Relaxed surfaces of RhGa3O6 (P21/m)

Miller indices refer to the conventional cell with roughly a = 12.3 Å, b = 9.2 Å, c = 5.8 Å, beta = 102.9°. A slab's termination, or an adsorbate's site, needn't be the most stable one. Unless it was free, the lattice is the bulk crystal's, which may come from another functional.

A (100) slab with H2O added as an adsorbate (18 Ga, 2 H, 37 O and 6 Rh atoms), relaxed in r2SCAN with the first 18 atoms held:
63
Lattice="5.818 0 0 0 9.2434 0 0 0 24.5241" pbc="T T F"
O 1.864 0.688 6.008
O 5.159 0.685 5.992
O 1.865 3.94 6.009
O 5.161 3.942 5.994
O 1.855 6.935 6.008
O 5.162 6.936 6.006
Rh 0.603 2.313 6.108
Ga 0.602 5.435 6.27
Ga 0.599 8.436 6.269
Ga 3.517 0.756 6.865
Ga 3.517 3.871 6.867
Ga 3.51 6.935 6.874
O 3.542 2.313 7.879
O 3.499 5.401 7.903
O 3.499 8.469 7.902
O 0.592 2.313 8.072
O 0.58 5.419 8.177
O 0.586 8.45 8.175
Ga 0.673 0.771 9.1
Ga 0.667 3.854 9.103
Ga 0.665 6.935 9.193
Ga 3.469 2.315 9.824
Rh 3.531 5.391 9.944
Rh 3.537 8.477 9.937
O 2.259 0.823 9.999
O 4.874 0.825 10.045
O 2.252 3.802 10.003
O 4.869 3.804 10.052
O 2.255 6.937 10.098
O 4.874 6.93 10.144
O 0.507 2.317 11.946
O 3.693 2.317 11.895
O 0.506 5.438 12.045
O 3.693 5.434 11.988
O 0.497 8.424 12.006
O 3.702 8.431 11.971
Rh 5.039 0.774 12.082
Rh 5.036 3.853 12.093
Ga 5.103 6.931 12.195
Ga 2.093 2.334 12.87
Ga 2.082 8.475 12.902
Ga 2.085 5.372 12.966
O 2.169 0.788 13.845
O 2.175 3.826 13.927
O 2.161 6.943 13.951
O 5.071 0.774 14.113
O 5.065 3.846 14.129
O 5.023 6.949 14.13
Ga 5.059 2.303 15.141
Ga 5.052 5.392 15.137
Ga 5.045 8.495 15.153
Ga 2.146 0.805 15.738
Ga 2.118 3.822 15.889
Rh 2.144 6.957 15.912
O 0.885 2.285 16.02
O 3.429 2.273 16.043
O 0.868 5.343 16.013
O 3.432 5.348 16.043
O 0.875 8.564 16.024
O 3.41 8.57 16.043
H 2.968 3.025 18.048
O 2.399 3.81 18.033
H 3.024 4.55 18.058

A (100) slab with H2O added as an adsorbate (18 Ga, 2 H, 37 O and 6 Rh atoms), relaxed in r2SCAN with the first 18 atoms held:
63
Lattice="5.818 0 0 0 9.2434 0 0 0 24.5241" pbc="T T F"
O 1.864 0.688 6.008
O 5.159 0.685 5.992
O 1.865 3.94 6.009
O 5.161 3.942 5.994
O 1.855 6.935 6.008
O 5.162 6.936 6.006
Rh 0.603 2.313 6.108
Ga 0.602 5.435 6.27
Ga 0.599 8.436 6.269
Ga 3.517 0.756 6.865
Ga 3.517 3.871 6.867
Ga 3.51 6.935 6.874
O 3.542 2.313 7.879
O 3.499 5.401 7.903
O 3.499 8.469 7.902
O 0.592 2.313 8.072
O 0.58 5.419 8.177
O 0.586 8.45 8.175
Ga 0.672 0.771 9.101
Ga 0.671 3.855 9.102
Ga 0.662 6.935 9.194
Ga 3.472 2.313 9.82
Rh 3.534 5.394 9.941
Rh 3.534 8.477 9.941
O 2.256 0.826 10.002
O 4.874 0.819 10.049
O 2.255 3.802 10.004
O 4.871 3.805 10.048
O 2.252 6.936 10.102
O 4.87 6.935 10.141
O 0.499 2.31 11.932
O 3.699 2.312 11.883
O 0.492 5.442 12.024
O 3.7 5.44 11.981
O 0.49 8.423 12.026
O 3.697 8.428 11.98
Rh 5.035 0.769 12.085
Rh 5.035 3.854 12.085
Ga 5.095 6.933 12.205
Ga 2.092 2.311 12.829
Ga 2.079 5.407 12.925
Ga 2.078 8.459 12.926
O 2.176 0.791 13.849
O 2.18 3.832 13.848
O 2.119 6.932 13.951
O 5.071 0.776 14.129
O 5.073 3.848 14.129
O 5.01 6.934 14.16
Ga 5.067 2.312 15.15
Ga 5.078 5.375 15.162
Ga 5.076 8.493 15.162
Ga 2.161 0.812 15.744
Ga 2.162 3.811 15.743
O 0.904 2.312 16.02
O 3.417 2.312 16.028
O 0.907 5.295 16.031
Rh 2.177 6.933 15.968
O 0.907 8.571 16.03
O 3.449 5.291 16.087
O 3.448 8.578 16.086
O 2.446 6.944 18.04
H 3.037 6.173 18.083
H 3.037 7.717 18.065

A (100) slab with NH3 added as an adsorbate (18 Ga, 3 H, 1 N, 36 O and 6 Rh atoms), relaxed in r2SCAN with the first 18 atoms held:
64
Lattice="5.818 0 0 0 9.2434 0 0 0 24.5241" pbc="T T F"
O 1.864 0.688 6.008
O 5.159 0.685 5.992
O 1.865 3.94 6.009
O 5.161 3.942 5.994
O 1.855 6.935 6.008
O 5.162 6.936 6.006
Rh 0.603 2.313 6.108
Ga 0.602 5.435 6.27
Ga 0.599 8.436 6.269
Ga 3.517 0.756 6.865
Ga 3.517 3.871 6.867
Ga 3.51 6.935 6.874
O 3.542 2.313 7.879
O 3.499 5.401 7.903
O 3.499 8.469 7.902
O 0.592 2.313 8.072
O 0.58 5.419 8.177
O 0.586 8.45 8.175
Ga 0.673 0.771 9.1
Ga 0.667 3.854 9.103
Ga 0.666 6.935 9.192
Ga 3.469 2.315 9.825
Rh 3.531 5.39 9.945
Rh 3.538 8.476 9.936
O 2.26 0.823 9.998
O 4.874 0.826 10.044
O 2.252 3.802 10.002
O 4.869 3.803 10.052
O 2.256 6.937 10.098
O 4.875 6.928 10.144
O 3.693 2.317 11.899
O 0.511 2.317 11.95
O 0.508 5.436 12.048
O 3.693 5.432 11.99
O 0.498 8.424 12
O 3.704 8.431 11.969
Rh 5.041 0.774 12.081
Rh 5.038 3.852 12.093
Ga 5.105 6.93 12.192
Ga 2.095 2.339 12.88
Ga 2.083 8.475 12.894
Ga 2.087 5.366 12.974
O 2.17 0.784 13.845
O 2.174 3.826 13.946
O 2.157 6.945 13.949
O 5.077 0.771 14.11
O 5.072 3.846 14.128
O 5.024 6.953 14.126
Ga 5.062 2.302 15.134
Ga 5.054 5.395 15.132
Ga 5.05 8.495 15.151
Ga 2.15 0.807 15.734
Ga 2.152 3.826 15.928
Rh 2.148 6.959 15.91
O 0.878 2.273 16.035
O 3.434 2.27 16.037
O 0.861 5.354 16.026
O 3.439 5.353 16.041
O 0.876 8.564 16.035
O 3.417 8.57 16.049
N 2.16 3.779 18.053
H 2.79 3.03 18.316
H 1.231 3.576 18.398
H 2.492 4.654 18.44

A (100) slab with NH3 added as an adsorbate (18 Ga, 3 H, 1 N, 36 O and 6 Rh atoms), relaxed in r2SCAN with the first 18 atoms held:
64
Lattice="5.818 0 0 0 9.2434 0 0 0 24.5241" pbc="T T F"
O 1.864 0.688 6.008
O 5.159 0.685 5.992
O 1.865 3.94 6.009
O 5.161 3.942 5.994
O 1.855 6.935 6.008
O 5.162 6.936 6.006
Rh 0.603 2.313 6.108
Ga 0.602 5.435 6.27
Ga 0.599 8.436 6.269
Ga 3.517 0.756 6.865
Ga 3.517 3.871 6.867
Ga 3.51 6.935 6.874
O 3.542 2.313 7.879
O 3.499 5.401 7.903
O 3.499 8.469 7.902
O 0.592 2.313 8.072
O 0.58 5.419 8.177
O 0.586 8.45 8.175
Ga 0.673 0.771 9.101
Ga 0.672 3.855 9.102
Ga 0.664 6.935 9.195
Ga 3.472 2.313 9.82
Rh 3.535 5.393 9.941
Rh 3.535 8.477 9.94
O 2.257 0.826 10.003
O 2.255 3.801 10.004
O 4.875 0.82 10.05
O 4.872 3.804 10.05
O 2.253 6.936 10.102
O 4.872 6.935 10.142
O 0.497 2.311 11.933
O 3.697 2.311 11.887
O 0.491 5.442 12.027
O 3.702 5.438 11.98
O 0.491 8.423 12.028
O 3.699 8.431 11.979
Rh 5.035 0.769 12.086
Rh 5.034 3.855 12.086
Ga 5.096 6.934 12.205
Ga 2.089 2.31 12.828
Ga 2.081 5.413 12.926
Ga 2.08 8.451 12.927
O 2.163 3.832 13.848
O 2.159 0.788 13.851
O 2.16 6.932 13.95
O 5.064 0.777 14.133
O 5.066 3.85 14.133
O 5.026 6.936 14.164
Ga 5.056 2.314 15.151
Ga 5.044 5.377 15.166
Ga 5.042 8.494 15.166
Ga 2.147 0.812 15.742
Ga 2.147 3.816 15.74
O 0.892 2.313 16.033
O 3.407 2.314 16.032
Rh 2.135 6.936 16.004
O 0.864 5.29 16.071
O 3.411 5.29 16.075
O 0.861 8.58 16.075
O 3.414 8.582 16.082
N 2.053 6.96 18.028
H 1.648 6.084 18.346
H 1.446 7.735 18.281
H 2.97 7.091 18.439

A (100) slab with NH3 added as an adsorbate (18 Ga, 3 H, 1 N, 36 O and 6 Rh atoms), relaxed in r2SCAN with the first 18 atoms held:
64
Lattice="5.818 0 0 0 9.2434 0 0 0 24.5241" pbc="T T F"
O 1.864 0.688 6.008
O 5.159 0.685 5.992
O 1.865 3.94 6.009
O 5.161 3.942 5.994
O 1.855 6.935 6.008
O 5.162 6.936 6.006
Rh 0.603 2.313 6.108
Ga 0.602 5.435 6.27
Ga 0.599 8.436 6.269
Ga 3.517 0.756 6.865
Ga 3.517 3.871 6.867
Ga 3.51 6.935 6.874
O 3.542 2.313 7.879
O 3.499 5.401 7.903
O 3.499 8.469 7.902
O 0.592 2.313 8.072
O 0.58 5.419 8.177
O 0.586 8.45 8.175
Ga 0.673 0.771 9.102
Ga 0.672 3.855 9.102
Ga 0.663 6.935 9.195
Ga 3.473 2.313 9.821
Rh 3.535 5.393 9.941
Rh 3.535 8.477 9.941
O 2.257 0.826 10.003
O 2.256 3.801 10.004
O 4.875 0.819 10.051
O 4.872 3.804 10.05
O 2.253 6.935 10.101
O 4.871 6.935 10.141
O 0.498 2.311 11.932
O 3.698 2.311 11.887
O 0.492 5.443 12.025
O 3.703 5.438 11.98
O 0.491 8.423 12.028
O 3.699 8.431 11.979
Rh 5.035 0.769 12.086
Rh 5.035 3.855 12.086
Ga 5.096 6.934 12.205
Ga 2.089 2.31 12.829
Ga 2.081 5.414 12.925
Ga 2.08 8.452 12.928
O 2.166 3.833 13.849
O 2.161 0.789 13.852
O 2.158 6.932 13.95
O 5.067 0.775 14.133
O 5.069 3.85 14.133
O 5.024 6.934 14.164
Ga 5.06 2.312 15.15
Ga 5.045 5.376 15.166
Ga 5.043 8.492 15.167
Ga 2.15 0.809 15.743
Ga 2.152 3.815 15.741
O 0.895 2.313 16.033
O 3.41 2.312 16.032
Rh 2.136 6.933 16.005
O 0.865 5.288 16.07
O 3.415 5.289 16.081
O 0.865 8.577 16.071
O 3.414 8.579 16.082
N 2.077 6.935 18.029
H 1.56 6.114 18.329
H 1.592 7.776 18.328
H 3.012 6.917 18.421

A (100) slab (18 Ga, 36 O and 6 Rh atoms), relaxed in r2SCAN with the first 18 atoms held:
60
Lattice="5.818 0 0 0 9.2434 0 0 0 24.5241" pbc="T T F"
O 1.864 0.688 6.008
O 5.159 0.685 5.992
O 1.865 3.94 6.009
O 5.161 3.942 5.994
O 1.855 6.935 6.008
O 5.162 6.936 6.006
Rh 0.603 2.313 6.108
Ga 0.602 5.435 6.27
Ga 0.599 8.436 6.269
Ga 3.517 0.756 6.865
Ga 3.517 3.871 6.867
Ga 3.51 6.935 6.874
O 3.542 2.313 7.879
O 3.499 5.401 7.903
O 3.499 8.469 7.902
O 0.592 2.313 8.072
O 0.58 5.419 8.177
O 0.586 8.45 8.175
Ga 0.671 0.771 9.101
Ga 0.67 3.855 9.102
Ga 0.661 6.935 9.194
Ga 3.472 2.313 9.82
Rh 3.533 5.394 9.94
Rh 3.532 8.476 9.94
O 2.256 0.826 10.001
O 4.872 0.819 10.047
O 2.254 3.803 10.003
O 4.869 3.805 10.046
O 2.252 6.936 10.1
O 4.87 6.935 10.142
O 0.497 2.311 11.926
O 3.697 2.311 11.884
O 0.495 5.444 12.021
O 3.698 5.441 11.98
O 0.493 8.421 12.023
O 3.694 8.428 11.979
Rh 5.035 0.77 12.086
Rh 5.034 3.853 12.086
Ga 5.095 6.933 12.205
Ga 2.088 2.311 12.833
Ga 2.079 5.391 12.923
Ga 2.078 8.475 12.924
O 2.163 0.795 13.851
O 2.168 3.828 13.85
O 2.153 6.933 13.954
O 5.069 0.778 14.125
O 5.07 3.845 14.124
O 5.022 6.933 14.146
Ga 5.059 2.312 15.153
Ga 5.05 5.376 15.16
Ga 5.048 8.491 15.16
Ga 2.149 0.81 15.757
Ga 2.149 3.813 15.756
Rh 2.145 6.933 15.918
O 0.896 2.312 16.018
O 3.406 2.312 16.019
O 0.883 5.308 16.019
O 3.407 5.305 16.034
O 0.883 8.557 16.019
O 3.407 8.563 16.034
